Relaxed point defects in BeGeN2 (Pna21)

Each is one defect in a periodic cell, named by the atoms that it adds and removes. Nearby atoms may have rearranged, and its site needn't be the most stable one. Unless it was free, the lattice is the bulk crystal's, which may come from another functional.

One interstitial O atom (Be32Ge32N64O, charge +1, atomic moments summing to 0.8 μB), loosely relaxed in r2SCAN:
129
Lattice="0 5.9063 -9.6753 0 -5.9063 -9.6753 -10.2882 5.9063 0" pbc="T T T"
N -2.189 2.265 -17.588
N -9.914 6.578 -17.584
N -4.667 3.714 -17.471
N -7.237 5.091 -17.479
Be -0.416 -0.742 -16.933
Ge -3.016 0.729 -16.923
Ge -5.602 2.193 -16.924
Be -8.123 3.723 -16.933
N -0.373 -0.694 -15.176
N -8.084 3.613 -15.171
N -2.937 3.622 -15.169
N -5.509 5.204 -15.167
N -5.605 2.134 -15.053
N -0.471 2.151 -15.057
N -3.029 0.784 -15.05
N -8.182 6.669 -15.043
Ge -2.101 -0.746 -14.503
Be -4.707 0.728 -14.479
Be -7.284 2.2 -14.501
Be -2.158 2.202 -14.509
Ge -9.822 3.683 -14.512
Ge -4.669 3.666 -14.515
Ge -7.24 5.146 -14.51
Be -9.895 6.632 -14.521
N -7.336 2.26 -12.756
N -2.209 2.267 -12.752
N -9.951 6.589 -12.777
N -4.76 6.577 -12.754
N -7.322 8.193 -12.77
N -4.765 0.674 -12.733
N -2.102 -0.804 -12.628
N -9.819 3.741 -12.64
N -4.675 3.733 -12.643
N -7.255 5.118 -12.626
N -2.101 5.103 -12.633
N -9.826 9.648 -12.623
Ge -8.214 6.685 -12.185
Ge -0.458 -3.694 -12.086
Be -2.972 -2.227 -12.075
Be -5.549 -0.753 -12.094
Be -0.413 -0.747 -12.094
Ge -8.173 0.719 -12.102
Ge -3.033 0.726 -12.084
Ge -5.603 2.208 -12.085
Ge -0.482 2.222 -12.091
Be -8.142 3.661 -12.124
Be -2.984 3.685 -12.092
Be -5.518 5.157 -12.125
N -8.089 3.604 -10.351
N -5.483 5.214 -10.35
N -2.936 -2.284 -10.322
N -5.512 -0.696 -10.331
N -0.364 -0.687 -10.326
N -2.945 3.63 -10.335
N -0.374 5.229 -10.33
N -8.223 6.759 -10.319
N -8.089 9.549 -10.348
N -0.458 -3.748 -10.209
N -8.179 0.786 -10.226
N -3.034 0.783 -10.212
N -5.609 2.149 -10.206
N -0.482 2.167 -10.222
N -3.039 6.694 -10.21
N -5.613 8.046 -10.207
Ge -7.272 5.214 -10.004
Be -2.154 -3.7 -9.67
Ge -4.673 -2.231 -9.672
Ge -7.246 -0.738 -9.679
Ge -2.104 -0.745 -9.669
Be -9.871 0.734 -9.672
Be -4.723 0.718 -9.672
Be -7.295 2.188 -9.669
Be -2.167 2.209 -9.676
Ge -9.816 3.683 -9.666
Ge -4.668 3.666 -9.661
Ge -2.106 5.163 -9.672
Be -4.725 6.629 -9.665
Be -9.902 6.662 -9.704
Be -7.307 8.141 -9.712
Ge -9.824 9.598 -9.687
N -7.5 5.496 -8.165
N -4.76 0.641 -7.912
N -7.334 2.185 -7.901
N -2.222 2.263 -7.919
N -4.779 6.532 -7.89
N -9.985 6.629 -7.926
N -7.334 8.239 -7.936
N -2.089 -0.813 -7.794
N -9.766 3.741 -7.782
N -4.599 3.681 -7.789
N -2.1 5.1 -7.795
N -9.82 9.654 -7.805
O -6.916 4.608 -7.376
Ge -0.458 -3.696 -7.251
Be -2.976 -2.228 -7.251
Be -5.547 -0.769 -7.253
Ge -3.028 0.712 -7.254
Ge -5.586 2.173 -7.251
Ge -0.52 2.257 -7.252
Be -0.407 -0.742 -7.241
Ge -8.184 0.676 -7.242
Be -2.96 3.661 -7.246
Ge -8.323 6.872 -7.218
Be -8.156 3.457 -7.133
Be -5.306 5.073 -7.127
N -0.367 -0.691 -5.488
N -2.922 3.613 -5.483
N -3.033 0.783 -5.38
N -5.602 2.142 -5.378
N -0.458 2.151 -5.381
N -8.109 3.575 -5.44
N -5.443 5.198 -5.426
N -8.167 6.675 -5.394
Ge -7.224 5.131 -4.868
Ge -2.107 -0.744 -4.832
Be -4.723 0.72 -4.836
Be -7.286 2.187 -4.825
Be -2.147 2.198 -4.824
Ge -4.643 3.641 -4.794
Ge -9.84 3.675 -4.81
Be -9.885 6.629 -4.823
N -2.19 2.262 -3.067
N -9.911 6.582 -3.075
N -7.242 5.108 -2.988
N -4.661 3.721 -2.932
Be -0.413 -0.742 -2.41
Ge -3.027 0.727 -2.411
Ge -5.601 2.199 -2.407
Be -8.122 3.698 -2.43

One interstitial Cu atom (Be32CuGe32N64, charge +1), loosely relaxed in r2SCAN:
129
Lattice="0 5.9063 -9.6753 0 -5.9063 -9.6753 -10.2882 5.9063 0" pbc="T T T"
N -2.208 2.278 -17.581
N -9.925 6.589 -17.588
N -4.687 3.748 -17.454
N -7.272 5.105 -17.475
Be -0.416 -0.739 -16.932
Ge -3.043 0.741 -16.926
Ge -5.617 2.214 -16.915
Be -8.145 3.679 -16.92
N -0.363 -0.683 -15.178
N -8.1 3.631 -15.169
N -2.938 3.644 -15.173
N -0.464 2.159 -15.059
N -5.545 5.202 -15.095
N -3.04 0.79 -15.044
N -5.609 2.153 -15.034
N -8.186 6.696 -15.031
Ge -2.097 -0.755 -14.547
Be -4.733 0.732 -14.517
Be -7.327 2.213 -14.528
Be -2.144 2.231 -14.536
Ge -9.83 3.682 -14.509
Ge -4.665 3.691 -14.512
Ge -7.274 5.157 -14.478
Be -9.88 6.645 -14.504
N -7.38 2.278 -12.777
N -2.171 2.312 -12.786
N -2.086 -0.82 -12.674
N -4.756 0.686 -12.68
N -9.92 6.586 -12.745
N -4.776 6.59 -12.727
N -7.358 8.175 -12.722
N -9.827 3.746 -12.635
N -4.66 3.769 -12.643
N -7.262 5.107 -12.609
N -2.106 5.111 -12.61
N -9.82 9.663 -12.64
Ge -2.937 0.745 -12.207
Ge -5.641 2.279 -12.193
Ge -0.473 -3.685 -12.085
Be -2.987 -2.215 -12.077
Be -5.596 -0.784 -12.137
Be -0.407 -0.746 -12.096
Ge -8.202 0.732 -12.118
Ge -0.447 2.23 -12.095
Be -8.155 3.699 -12.089
Be -2.979 3.701 -12.081
Be -5.561 5.18 -12.082
Ge -8.191 6.637 -12.071
Be -4.61 0.687 -10.475
N -5.565 -0.749 -10.387
N -2.955 -2.268 -10.319
N -0.386 -0.681 -10.334
N -2.991 0.789 -10.322
N -5.613 2.198 -10.331
N -8.115 3.641 -10.331
N -2.949 3.63 -10.324
N -5.525 5.219 -10.32
N -0.385 5.221 -10.324
N -8.133 9.494 -10.343
N -0.482 -3.746 -10.211
N -8.224 0.784 -10.241
N -0.486 2.149 -10.223
N -8.196 6.689 -10.2
N -3.05 6.701 -10.203
N -5.625 8.059 -10.201
Be -2.169 -3.694 -9.664
Ge -4.683 -2.239 -9.652
Ge -7.347 -0.795 -9.702
Ge -2.116 -0.733 -9.675
Be -9.905 0.738 -9.671
Be -7.398 2.248 -9.71
Be -2.167 2.211 -9.686
Ge -9.848 3.694 -9.668
Ge -4.678 3.69 -9.671
Ge -7.259 5.168 -9.662
Ge -2.119 5.174 -9.664
Be -9.889 6.639 -9.668
Be -4.741 6.641 -9.662
Be -7.316 8.099 -9.659
Ge -9.864 9.578 -9.666
Cu -5.831 0.819 -8.962
N -7.341 2.263 -7.887
N -2.201 2.269 -7.919
N -9.927 6.586 -7.911
N -4.779 6.59 -7.901
N -7.35 8.177 -7.902
N -2.107 -0.786 -7.803
N -9.827 3.748 -7.797
N -4.682 3.753 -7.791
N -7.254 5.109 -7.788
N -2.113 5.114 -7.788
N -9.827 9.651 -7.798
N -4.754 0.675 -7.497
Ge -0.472 -3.685 -7.255
Be -0.418 -0.74 -7.252
Ge -0.468 2.22 -7.251
Be -2.988 3.687 -7.254
Ge -8.194 6.639 -7.256
Be -2.984 -2.204 -7.25
Ge -8.207 0.727 -7.222
Ge -2.991 0.743 -7.191
Be -8.146 3.699 -7.248
Be -5.558 5.179 -7.249
Be -5.547 -0.773 -7.133
Ge -5.604 2.287 -7.108
N -0.377 -0.682 -5.493
N -8.094 3.628 -5.492
N -2.954 3.619 -5.494
N -5.516 5.231 -5.478
N -0.475 2.16 -5.377
N -8.193 6.697 -5.384
N -3.007 0.795 -5.317
N -5.64 2.203 -5.266
Ge -2.098 -0.736 -4.805
Be -4.733 0.738 -4.812
Be -7.323 2.221 -4.789
Be -2.157 2.21 -4.805
Ge -9.828 3.692 -4.841
Ge -4.669 3.71 -4.789
Ge -7.263 5.169 -4.849
Be -9.889 6.644 -4.838
N -2.207 2.28 -3.053
N -9.936 6.588 -3.079
N -7.264 5.11 -2.973
N -4.673 3.751 -2.93
Be -0.422 -0.737 -2.408
Ge -3.041 0.738 -2.404
Ge -5.617 2.216 -2.403
Be -8.148 3.68 -2.427

One interstitial Cu atom (Be32CuGe32N64, charge +3, atomic moments summing to 1.7 μB), loosely relaxed in r2SCAN:
129
Lattice="0 5.9063 -9.6753 0 -5.9063 -9.6753 -10.2882 5.9063 0" pbc="T T T"
N -2.207 2.284 -17.582
N -9.935 6.597 -17.587
N -7.236 5.164 -17.54
N -4.675 3.757 -17.447
Be -0.424 -0.738 -16.922
Ge -3.036 0.743 -16.918
Ge -5.609 2.217 -16.908
Be -8.143 3.648 -16.914
N -0.359 -0.674 -15.174
N -8.082 3.645 -15.177
N -2.938 3.642 -15.161
N -0.465 2.157 -15.055
N -5.51 5.231 -15.139
N -3.035 0.797 -15.044
N -5.608 2.165 -15.035
N -8.178 6.699 -15.026
Ge -2.089 -0.732 -14.519
Be -4.723 0.744 -14.513
Be -7.302 2.222 -14.517
Be -2.154 2.222 -14.514
Ge -9.823 3.694 -14.509
Ge -4.664 3.689 -14.498
Ge -7.243 5.165 -14.485
Be -9.887 6.646 -14.49
N -2.194 2.293 -12.76
N -4.761 0.676 -12.731
N -7.347 2.285 -12.742
N -9.916 6.585 -12.745
N -4.77 6.59 -12.727
N -7.345 8.169 -12.744
N -2.091 -0.805 -12.645
N -9.815 3.75 -12.639
N -4.669 3.754 -12.617
N -7.244 5.112 -12.623
N -2.105 5.118 -12.627
N -9.825 9.654 -12.649
Ge -2.99 0.737 -12.154
Ge -5.604 2.224 -12.15
Ge -0.467 -3.679 -12.095
Be -2.977 -2.211 -12.077
Be -5.563 -0.727 -12.117
Be -0.403 -0.74 -12.098
Ge -8.189 0.739 -12.142
Ge -0.463 2.218 -12.104
Be -8.143 3.715 -12.106
Be -2.974 3.7 -12.084
Be -5.555 5.174 -12.078
Ge -8.186 6.636 -12.084
N -8.178 9.401 -10.385
N -2.948 -2.267 -10.318
N -5.554 -0.679 -10.29
N -0.368 -0.677 -10.335
N -2.96 0.791 -10.265
N -2.937 3.638 -10.319
N -8.124 3.683 -10.347
N -5.519 5.225 -10.316
N -0.367 5.225 -10.327
N -0.464 -3.75 -10.215
N -8.166 0.766 -10.227
N -0.49 2.138 -10.226
N -5.568 2.166 -10.229
N -8.191 6.687 -10.208
N -3.045 6.708 -10.204
N -5.626 8.076 -10.201
Be -4.498 0.756 -9.926
Ge -7.396 -0.933 -9.791
Be -7.45 2.362 -9.767
Be -2.162 -3.695 -9.662
Ge -2.082 -0.748 -9.675
Be -9.911 0.739 -9.657
Be -2.137 2.225 -9.679
Ge -9.855 3.699 -9.672
Ge -7.249 5.19 -9.658
Ge -2.107 5.189 -9.664
Be -9.879 6.641 -9.67
Be -4.73 6.653 -9.654
Be -7.314 8.063 -9.659
Ge -9.895 9.563 -9.665
Ge -4.664 -2.247 -9.634
Ge -4.653 3.729 -9.645
Cu -6.288 0.826 -8.96
N -7.296 2.23 -7.899
N -2.187 2.29 -7.914
N -9.915 6.589 -7.908
N -4.772 6.599 -7.899
N -7.342 8.183 -7.905
N -2.102 -0.794 -7.804
N -4.761 0.724 -7.79
N -9.809 3.743 -7.799
N -4.658 3.784 -7.774
N -7.245 5.115 -7.785
N -2.1 5.122 -7.791
N -9.811 9.66 -7.798
Ge -0.483 -3.674 -7.245
Be -2.975 -2.213 -7.237
Be -5.496 -0.779 -7.164
Be -0.397 -0.729 -7.24
Ge -8.256 0.721 -7.188
Ge -2.962 0.749 -7.236
Ge -0.451 2.219 -7.237
Be -2.957 3.714 -7.234
Be -8.149 3.751 -7.233
Be -5.548 5.201 -7.232
Ge -8.188 6.646 -7.239
Ge -5.555 2.327 -7.099
N -0.37 -0.674 -5.495
N -8.085 3.628 -5.5
N -2.941 3.637 -5.479
N -5.509 5.233 -5.473
N -3.037 0.8 -5.373
N -0.465 2.164 -5.371
N -8.178 6.702 -5.365
N -5.601 2.193 -5.283
Ge -2.099 -0.735 -4.823
Be -4.721 0.742 -4.793
Be -7.311 2.22 -4.798
Be -2.158 2.227 -4.819
Ge -9.833 3.69 -4.845
Ge -4.65 3.732 -4.769
Ge -7.247 5.168 -4.838
Be -9.882 6.648 -4.832
N -2.204 2.278 -3.063
N -9.925 6.587 -3.069
N -4.676 3.767 -2.903
N -7.252 5.103 -2.949
Be -8.161 3.652 -2.469
Be -0.415 -0.742 -2.419
Ge -3.034 0.739 -2.402
Ge -5.612 2.219 -2.404

One interstitial Cu atom (Be32CuGe32N64, charge -1), loosely relaxed in r2SCAN:
129
Lattice="0 5.9063 -9.6753 0 -5.9063 -9.6753 -10.2882 5.9063 0" pbc="T T T"
N -2.188 2.277 -17.581
N -9.898 6.557 -17.569
N -4.656 3.708 -17.485
N -7.265 5.037 -17.529
Be -8.136 3.689 -16.955
Be -0.389 -0.719 -16.927
Ge -3.013 0.742 -16.935
Ge -5.616 2.225 -16.932
N -0.374 -0.677 -15.164
N -8.085 3.635 -15.179
N -2.943 3.638 -15.165
N -5.507 5.223 -15.165
N -3.039 0.796 -15.056
N -5.612 2.16 -15.057
N -0.476 2.162 -15.055
N -8.249 6.701 -14.995
Ge -2.101 -0.731 -14.51
Be -4.726 0.744 -14.502
Be -7.299 2.22 -14.516
Be -2.156 2.217 -14.515
Ge -9.821 3.696 -14.522
Ge -4.675 3.682 -14.501
Ge -7.265 5.189 -14.524
Be -9.894 6.643 -14.496
N -4.767 0.688 -12.752
N -7.338 2.277 -12.764
N -2.198 2.277 -12.757
N -9.824 3.756 -12.652
N -7.239 5.128 -12.65
N -9.935 6.591 -12.737
N -4.741 6.565 -12.688
N -7.352 8.189 -12.728
N -2.103 -0.788 -12.636
N -4.67 3.745 -12.63
N -2.093 5.113 -12.629
N -9.823 9.657 -12.637
Ge -0.447 -3.679 -12.082
Be -2.977 -2.205 -12.081
Be -5.545 -0.739 -12.098
Be -0.416 -0.734 -12.084
Ge -8.175 0.725 -12.13
Ge -3.033 0.74 -12.092
Ge -5.608 2.221 -12.078
Ge -0.469 2.226 -12.087
Be -8.136 3.717 -12.127
Be -2.973 3.695 -12.09
Be -5.548 5.164 -12.077
Ge -8.192 6.648 -12.106
N -8.117 3.697 -10.418
N -8.095 9.536 -10.358
N -2.934 -2.267 -10.321
N -5.515 -0.678 -10.347
N -0.377 -0.673 -10.333
N -8.194 0.769 -10.276
N -2.914 3.64 -10.349
N -5.513 5.236 -10.342
N -0.365 5.231 -10.335
N -0.451 -3.741 -10.208
N -3.029 0.803 -10.224
N -5.61 2.168 -10.208
N -0.467 2.169 -10.215
N -8.194 6.725 -10.234
N -3.02 6.704 -10.194
N -5.608 8.071 -10.231
Be -2.144 -3.684 -9.657
Ge -4.677 -2.215 -9.688
Ge -7.257 -0.741 -9.7
Ge -2.102 -0.725 -9.661
Be -9.86 0.737 -9.651
Be -4.722 0.744 -9.667
Be -7.423 2.235 -9.746
Be -2.154 2.221 -9.674
Ge -9.816 3.701 -9.659
Ge -4.636 3.704 -9.661
Ge -7.26 5.201 -9.723
Ge -2.09 5.171 -9.656
Be -9.884 6.652 -9.679
Be -4.728 6.653 -9.679
Be -7.303 8.131 -9.693
Ge -9.816 9.603 -9.677
N -7.844 2.407 -8.151
N -4.65 0.533 -7.957
N -2.191 2.285 -7.914
N -9.929 6.602 -7.914
N -4.749 6.64 -7.919
N -7.346 8.179 -7.926
N -2.093 -0.787 -7.788
Cu -6.274 3.32 -7.814
N -9.964 3.819 -7.792
N -4.534 3.932 -7.819
N -7.282 5.145 -7.839
N -2.063 5.127 -7.788
N -9.818 9.655 -7.803
Ge -0.448 -3.713 -7.264
Be -2.968 -2.213 -7.254
Be -5.539 -0.847 -7.305
Ge -0.465 2.236 -7.259
Be -8.36 3.721 -7.266
Be -2.974 3.706 -7.251
Ge -8.194 6.661 -7.268
Be -0.461 -0.714 -7.248
Ge -3 0.745 -7.247
Ge -8.082 0.781 -7.246
Be -5.421 5.267 -7.231
Ge -5.842 1.453 -6.871
N -0.374 -0.67 -5.486
N -8.106 3.629 -5.511
N -2.919 3.633 -5.486
N -5.5 5.234 -5.493
N -3.023 0.798 -5.361
N -0.461 2.164 -5.384
N -8.181 6.7 -5.392
N -5.553 2.125 -5.15
Ge -7.247 5.163 -4.865
Ge -2.101 -0.734 -4.825
Be -7.324 2.209 -4.78
Be -2.145 2.218 -4.822
Ge -9.838 3.687 -4.833
Ge -4.65 3.689 -4.839
Be -9.879 6.65 -4.839
Be -4.669 0.722 -4.713
N -2.187 2.275 -3.059
N -9.917 6.593 -3.088
N -7.241 5.104 -2.993
N -4.656 3.766 -2.949
Be -0.405 -0.735 -2.414
Ge -3.008 0.735 -2.383
Ge -5.596 2.228 -2.437
Be -8.131 3.692 -2.421

One interstitial Cu atom (Be32CuGe32N64, charge -3), loosely relaxed in r2SCAN:
129
Lattice="0 5.9063 -9.6753 0 -5.9063 -9.6753 -10.2882 5.9063 0" pbc="T T T"
N -2.159 2.286 -17.572
N -4.656 3.647 -17.496
N -7.259 5.03 -17.532
N -9.813 6.564 -17.547
Ge -3.012 0.755 -16.951
Be -8.144 3.7 -16.957
Be -0.349 -0.699 -16.926
Ge -5.627 2.211 -16.937
N -0.373 -0.678 -15.162
N -8.083 3.644 -15.177
N -2.934 3.634 -15.163
N -5.499 5.227 -15.176
N -3.04 0.793 -15.068
N -5.617 2.159 -15.058
N -0.466 2.159 -15.051
N -8.23 6.71 -14.987
Ge -2.11 -0.744 -14.526
Be -4.731 0.743 -14.516
Be -7.302 2.224 -14.52
Be -2.151 2.216 -14.527
Ge -9.821 3.697 -14.523
Ge -4.67 3.689 -14.516
Ge -7.25 5.204 -14.523
Be -9.881 6.639 -14.502
N -4.768 0.69 -12.777
N -7.345 2.277 -12.773
N -2.195 2.274 -12.774
N -2.096 -0.792 -12.652
N -4.719 6.51 -12.651
N -9.949 6.575 -12.732
N -7.452 8.19 -12.662
N -4.668 3.74 -12.643
N -9.827 3.753 -12.649
N -7.245 5.124 -12.647
N -2.073 5.096 -12.604
N -9.841 9.662 -12.632
Ge -0.448 -3.681 -12.068
Be -2.976 -2.19 -12.058
Be -5.553 -0.752 -12.127
Be -0.437 -0.735 -12.077
Ge -8.172 0.722 -12.133
Ge -3.029 0.731 -12.118
Ge -5.606 2.22 -12.102
Ge -0.473 2.221 -12.087
Be -8.139 3.717 -12.125
Be -2.966 3.692 -12.095
Be -5.55 5.158 -12.07
Ge -8.213 6.632 -12.075
N -5.564 -0.719 -10.433
N -2.914 3.643 -10.364
N -8.132 3.699 -10.416
N -5.529 5.235 -10.351
N -2.936 -2.25 -10.3
N -0.409 -0.671 -10.319
N -8.19 0.777 -10.282
N -3.027 0.814 -10.271
N -0.361 5.235 -10.318
N -5.621 8.066 -10.297
N -8.115 9.545 -10.343
N -0.448 -3.742 -10.195
N -5.611 2.165 -10.245
N -0.474 2.169 -10.217
N -8.213 6.702 -10.206
N -3.015 6.709 -10.182
Be -4.738 0.678 -9.758
Ge -4.701 -2.225 -9.712
Ge -7.26 -0.735 -9.7
Be -7.405 2.245 -9.745
Be -2.174 2.219 -9.683
Ge -9.833 3.713 -9.651
Ge -4.644 3.707 -9.681
Ge -7.258 5.185 -9.702
Be -9.903 6.646 -9.667
Be -4.746 6.67 -9.71
Be -7.295 8.128 -9.721
Ge -9.826 9.599 -9.66
Be -2.145 -3.67 -9.646
Ge -2.143 -0.696 -9.601
Be -9.832 0.74 -9.622
Ge -2.093 5.171 -9.649
N -4.678 0.25 -8.207
N -7.783 2.433 -8.155
N -2.222 2.293 -7.936
N -4.492 4.038 -7.883
N -9.947 6.604 -7.909
N -4.752 6.649 -7.934
N -7.356 8.184 -7.932
Cu -6.185 3.282 -7.806
N -9.953 3.827 -7.784
N -2.033 5.149 -7.782
N -7.282 5.158 -7.819
N -9.833 9.639 -7.79
N -2.123 -0.718 -7.734
Be -5.546 -0.881 -7.384
Ge -0.404 -3.73 -7.265
Be -2.962 -2.184 -7.258
Ge -0.513 2.221 -7.259
Be -8.323 3.724 -7.277
Be -2.983 3.712 -7.268
Be -5.431 5.282 -7.256
Ge -8.213 6.672 -7.274
Be -0.492 -0.704 -7.238
Ge -7.895 0.841 -7.217
Ge -3.227 0.846 -7.215
Ge -5.493 1.482 -6.835
N -0.363 -0.675 -5.477
N -8.11 3.626 -5.511
N -2.935 3.621 -5.496
N -5.504 5.237 -5.505
N -0.468 2.165 -5.378
N -8.187 6.709 -5.396
N -2.997 0.78 -5.285
Ge -7.253 5.162 -4.883
Ge -2.09 -0.736 -4.813
N -5.652 2.156 -4.781
Be -2.156 2.204 -4.804
Ge -9.833 3.687 -4.831
Ge -4.666 3.683 -4.819
Be -9.884 6.65 -4.838
Be -4.658 0.73 -4.675
Be -7.352 2.216 -4.726
N -9.919 6.594 -3.083
N -2.185 2.279 -3.036
N -7.258 5.098 -3.014
N -4.613 3.814 -2.926
Ge -5.612 2.232 -2.589
Be -0.41 -0.739 -2.399
Ge -2.999 0.724 -2.373
Be -8.164 3.69 -2.398

One interstitial Cu atom (Be32CuGe32N64, charge -2, atomic moments summing to 0.7 μB), loosely relaxed in r2SCAN:
129
Lattice="0 5.9063 -9.6753 0 -5.9063 -9.6753 -10.2882 5.9063 0" pbc="T T T"
N -2.18 2.276 -17.575
N -9.87 6.56 -17.556
N -4.658 3.72 -17.48
N -7.262 5.043 -17.528
Be -8.136 3.703 -16.957
Be -0.373 -0.708 -16.923
Ge -3.018 0.741 -16.943
Ge -5.619 2.238 -16.933
N -0.38 -0.68 -15.159
N -8.088 3.637 -15.18
N -2.944 3.633 -15.163
N -5.51 5.214 -15.156
N -3.042 0.789 -15.061
N -5.616 2.154 -15.058
N -0.48 2.158 -15.047
N -8.266 6.703 -14.977
Ge -2.11 -0.741 -14.512
Be -4.727 0.733 -14.512
Be -7.304 2.219 -14.516
Be -2.158 2.21 -14.516
Ge -9.824 3.695 -14.525
Ge -4.681 3.677 -14.502
Ge -7.27 5.2 -14.529
Be -9.896 6.638 -14.485
N -4.764 0.674 -12.766
N -7.338 2.272 -12.773
N -2.197 2.266 -12.758
N -9.827 3.751 -12.657
N -7.237 5.124 -12.658
N -4.725 6.545 -12.675
N -9.936 6.582 -12.722
N -7.367 8.18 -12.702
N -2.103 -0.796 -12.634
N -4.666 3.736 -12.634
N -2.087 5.106 -12.63
N -9.825 9.652 -12.635
Ge -0.444 -3.681 -12.075
Be -2.979 -2.211 -12.075
Be -5.544 -0.747 -12.1
Be -0.416 -0.742 -12.075
Ge -8.173 0.718 -12.14
Ge -3.036 0.731 -12.09
Ge -5.604 2.21 -12.092
Ge -0.469 2.219 -12.081
Be -8.135 3.72 -12.142
Be -2.968 3.686 -12.094
Be -5.55 5.163 -12.084
Ge -8.191 6.632 -12.083
N -8.124 3.709 -10.454
N -5.516 -0.679 -10.35
N -2.906 3.633 -10.365
N -5.508 5.266 -10.372
N -8.095 9.534 -10.354
N -2.932 -2.271 -10.316
N -0.372 -0.689 -10.323
N -8.191 0.76 -10.292
N -0.362 5.228 -10.33
N -0.446 -3.746 -10.202
N -3.027 0.795 -10.223
N -5.595 2.155 -10.238
N -0.466 2.163 -10.21
N -8.187 6.704 -10.213
N -3.012 6.701 -10.187
N -5.606 8.076 -10.236
Be -7.422 2.248 -9.779
Ge -4.678 -2.213 -9.683
Ge -7.255 -0.739 -9.693
Ge -2.096 -0.731 -9.654
Be -4.728 0.743 -9.657
Be -2.161 2.219 -9.676
Ge -4.646 3.728 -9.691
Ge -7.235 5.166 -9.694
Ge -2.089 5.16 -9.65
Be -9.877 6.641 -9.672
Be -4.73 6.661 -9.682
Be -7.303 8.123 -9.693
Ge -9.815 9.6 -9.673
Be -2.138 -3.687 -9.65
Be -9.845 0.736 -9.64
Ge -9.791 3.682 -9.638
N -7.884 2.439 -8.226
Cu -6.241 3.332 -7.954
N -4.68 0.526 -7.944
N -2.206 2.285 -7.916
N -4.488 4.028 -7.886
N -9.94 6.608 -7.908
N -4.757 6.658 -7.921
N -7.35 8.193 -7.924
N -2.1 -0.782 -7.781
N -9.965 3.829 -7.774
N -2.04 5.137 -7.782
N -7.294 5.174 -7.806
N -9.822 9.654 -7.8
Ge -0.433 -3.716 -7.259
Be -2.97 -2.214 -7.253
Be -5.547 -0.81 -7.293
Ge -0.481 2.237 -7.259
Be -8.327 3.728 -7.274
Be -2.982 3.719 -7.268
Ge -8.207 6.681 -7.26
Be -0.466 -0.709 -7.242
Ge -3.031 0.745 -7.249
Ge -8.017 0.829 -7.245
Be -5.441 5.27 -7.247
Ge -5.833 1.582 -6.855
N -0.375 -0.672 -5.48
N -8.107 3.617 -5.506
N -2.934 3.625 -5.49
N -5.502 5.222 -5.498
N -3.027 0.793 -5.358
N -0.469 2.164 -5.383
N -8.191 6.705 -5.38
N -5.568 2.089 -5.044
Ge -7.251 5.157 -4.877
Ge -2.105 -0.736 -4.826
Be -7.333 2.194 -4.753
Be -2.154 2.214 -4.821
Ge -9.837 3.682 -4.834
Ge -4.668 3.67 -4.837
Be -9.884 6.65 -4.835
Be -4.674 0.7 -4.7
N -2.185 2.269 -3.054
N -9.92 6.59 -3.087
N -7.241 5.096 -3.001
N -4.652 3.764 -2.941
Ge -5.596 2.214 -2.453
Be -0.404 -0.739 -2.41
Ge -3 0.725 -2.375
Be -8.134 3.685 -2.414
